Relaxed structures from a DFT study of Co on Mo's site in free-standing monolayer 2H-MoS2

They can include metastable forms and reference structures, such as a clean host or a free molecule. Learned potentials proposed many of the starting structures, and made any amorphous part.

A slab (CoMo80S162, charge -2, net moment 5 μB), relaxed in r2SCAN+rVV10:
243
Lattice="28.5506 0 0 -14.2753 24.7256 0 0 0 19" pbc="T T F"
S 3.159 1.825 7.95
S 6.34 1.825 7.945
S 9.515 1.827 7.945
S 12.689 1.829 7.944
S 15.862 1.829 7.944
S 19.036 1.828 7.944
S 22.211 1.825 7.947
S -1.584 4.599 7.94
S 1.583 4.599 7.939
S 4.75 4.578 7.945
S 7.925 4.576 7.945
S 11.1 4.576 7.944
S 14.275 4.577 7.944
S 17.45 4.576 7.944
S 20.626 4.575 7.945
S 23.8 4.577 7.946
S -3.17 7.337 7.942
S 0 7.344 7.942
S 3.17 7.338 7.942
S 6.34 7.326 7.944
S 9.514 7.325 7.944
S 12.688 7.325 7.944
S 15.863 7.325 7.944
S 19.037 7.325 7.944
S 22.21 7.326 7.944
S -4.756 10.079 7.943
S -1.586 10.084 7.943
S 1.586 10.084 7.943
S 4.756 10.079 7.943
S 7.928 10.074 7.944
S 11.101 10.074 7.944
S 14.275 10.075 7.944
S 17.449 10.074 7.944
S 20.623 10.074 7.944
S -6.342 12.822 7.943
S -3.17 12.825 7.943
S 0 12.827 7.942
S 3.17 12.825 7.943
S 6.342 12.822 7.943
S 9.515 12.823 7.944
S 12.688 12.824 7.944
S 15.862 12.824 7.944
S 19.036 12.823 7.944
S -7.925 15.567 7.943
S -4.754 15.567 7.943
S -1.584 15.569 7.942
S 1.584 15.569 7.942
S 4.754 15.567 7.943
S 7.925 15.567 7.943
S 11.1 15.572 7.945
S 14.275 15.574 7.945
S 17.451 15.572 7.945
S -9.506 18.312 7.942
S -6.334 18.311 7.942
S -3.167 18.312 7.942
S 0 18.313 7.942
S 3.167 18.312 7.942
S 6.334 18.311 7.942
S 9.506 18.312 7.943
S 12.686 18.323 7.946
S 15.865 18.322 7.946
S -11.085 21.055 7.94
S -7.916 21.054 7.942
S -4.749 21.056 7.942
S -1.583 21.059 7.943
S 1.583 21.059 7.943
S 4.749 21.057 7.943
S 7.916 21.054 7.943
S 11.085 21.055 7.942
S -9.501 23.797 7.939
S -6.336 23.802 7.942
S -3.169 23.805 7.943
S 0 23.806 7.943
S 3.169 23.805 7.943
S 6.336 23.802 7.943
S 9.501 23.798 7.942
S 0 1.842 7.966
S 25.392 1.823 7.953
S 14.275 21.078 7.951
S -12.68 23.804 7.964
S 12.679 23.806 7.967
Co 0.001 0 9.501
Mo 4.754 2.745 9.498
Mo 7.929 2.743 9.499
Mo 11.102 2.744 9.499
Mo 14.275 2.745 9.499
Mo 17.448 2.744 9.499
Mo 20.622 2.743 9.499
Mo 23.798 2.744 9.5
Mo -1.59 2.782 9.5
Mo 1.591 2.782 9.499
Mo -3.168 5.512 9.499
Mo 0 5.518 9.499
Mo 3.167 5.511 9.498
Mo 6.34 5.495 9.498
Mo 9.514 5.493 9.499
Mo 12.688 5.493 9.499
Mo 15.863 5.493 9.499
Mo 19.037 5.493 9.499
Mo 22.211 5.495 9.499
Mo -4.757 8.249 9.499
Mo 4.757 8.249 9.499
Mo 7.927 8.243 9.499
Mo 11.101 8.242 9.499
Mo 14.275 8.242 9.499
Mo 17.45 8.242 9.499
Mo 20.623 8.243 9.499
Mo -1.586 8.258 9.499
Mo 1.586 8.258 9.499
Mo -6.342 10.992 9.499
Mo -3.171 10.997 9.499
Mo 0 10.999 9.499
Mo 3.171 10.997 9.499
Mo 6.342 10.992 9.499
Mo 9.515 10.99 9.499
Mo 12.688 10.991 9.499
Mo 15.862 10.991 9.499
Mo 19.036 10.99 9.499
Mo -7.927 13.737 9.499
Mo -4.755 13.738 9.499
Mo -1.585 13.741 9.499
Mo 1.585 13.741 9.499
Mo 4.755 13.738 9.499
Mo 7.927 13.737 9.499
Mo 11.101 13.739 9.499
Mo 14.275 13.74 9.499
Mo 17.45 13.739 9.499
Mo -9.508 16.482 9.499
Mo -6.337 16.481 9.499
Mo -3.168 16.483 9.499
Mo 0 16.484 9.499
Mo 3.168 16.483 9.499
Mo 6.337 16.481 9.499
Mo 9.508 16.482 9.499
Mo 12.686 16.488 9.499
Mo 15.864 16.488 9.499
Mo -11.086 19.227 9.499
Mo -7.917 19.223 9.499
Mo -4.75 19.226 9.499
Mo -1.583 19.228 9.499
Mo 1.583 19.228 9.499
Mo 4.749 19.226 9.499
Mo 7.917 19.223 9.499
Mo 11.086 19.227 9.5
Mo 14.275 19.237 9.499
Mo -12.662 21.958 9.499
Mo -9.497 21.967 9.499
Mo -6.331 21.97 9.499
Mo -3.166 21.973 9.499
Mo 0 21.974 9.499
Mo 3.166 21.973 9.499
Mo 6.331 21.97 9.499
Mo 9.497 21.967 9.501
Mo 12.664 21.958 9.501
Mo -11.072 24.713 9.498
Mo -7.919 24.713 9.498
Mo -4.753 24.718 9.499
Mo -1.584 24.722 9.499
Mo 1.584 24.722 9.499
Mo 4.753 24.721 9.499
Mo 7.918 24.713 9.5
Mo 11.071 24.712 9.502
S 0 1.844 11.034
S 3.16 1.825 11.047
S 25.392 1.824 11.049
S 14.276 21.077 11.049
S -12.679 23.804 11.034
S 12.681 23.805 11.036
S 6.34 1.825 11.052
S 9.515 1.827 11.053
S 12.689 1.829 11.054
S 15.862 1.829 11.054
S 19.036 1.828 11.054
S 22.21 1.825 11.053
S -1.583 4.6 11.059
S 1.584 4.6 11.058
S 4.751 4.578 11.052
S 7.925 4.576 11.053
S 11.1 4.576 11.053
S 14.275 4.577 11.054
S 17.45 4.576 11.053
S 20.625 4.576 11.053
S 23.8 4.578 11.053
S -3.17 7.338 11.055
S 0 7.344 11.055
S 3.17 7.338 11.055
S 6.34 7.326 11.054
S 9.514 7.325 11.053
S 12.688 7.325 11.053
S 15.863 7.325 11.053
S 19.037 7.325 11.053
S 22.21 7.326 11.054
S -4.756 10.079 11.055
S -1.586 10.084 11.055
S 1.586 10.084 11.055
S 4.756 10.079 11.055
S 7.928 10.074 11.054
S 11.101 10.074 11.054
S 14.275 10.075 11.053
S 17.449 10.074 11.054
S 20.623 10.074 11.054
S -6.342 12.822 11.055
S -3.17 12.825 11.055
S 0 12.827 11.056
S 3.17 12.825 11.055
S 6.342 12.822 11.055
S 9.515 12.823 11.054
S 12.688 12.824 11.053
S 15.862 12.824 11.053
S 19.036 12.823 11.054
S -7.925 15.567 11.055
S -4.754 15.567 11.055
S -1.584 15.569 11.056
S 1.584 15.569 11.056
S 4.754 15.567 11.055
S 7.925 15.567 11.055
S 11.1 15.572 11.053
S 14.275 15.574 11.053
S 17.451 15.572 11.053
S -9.506 18.312 11.055
S -6.334 18.311 11.056
S -3.167 18.312 11.056
S 0 18.313 11.056
S 3.167 18.312 11.056
S 6.334 18.311 11.056
S 9.506 18.312 11.056
S 12.686 18.322 11.053
S 15.865 18.322 11.052
S -11.084 21.055 11.058
S -7.916 21.054 11.055
S -4.749 21.056 11.056
S -1.583 21.059 11.055
S 1.583 21.059 11.055
S 4.749 21.057 11.055
S 7.915 21.053 11.056
S 11.085 21.055 11.059
S -9.501 23.798 11.058
S -6.336 23.802 11.055
S -3.169 23.805 11.055
S 0 23.806 11.055
S 3.169 23.805 11.055
S 6.335 23.802 11.056
S 9.5 23.797 11.061
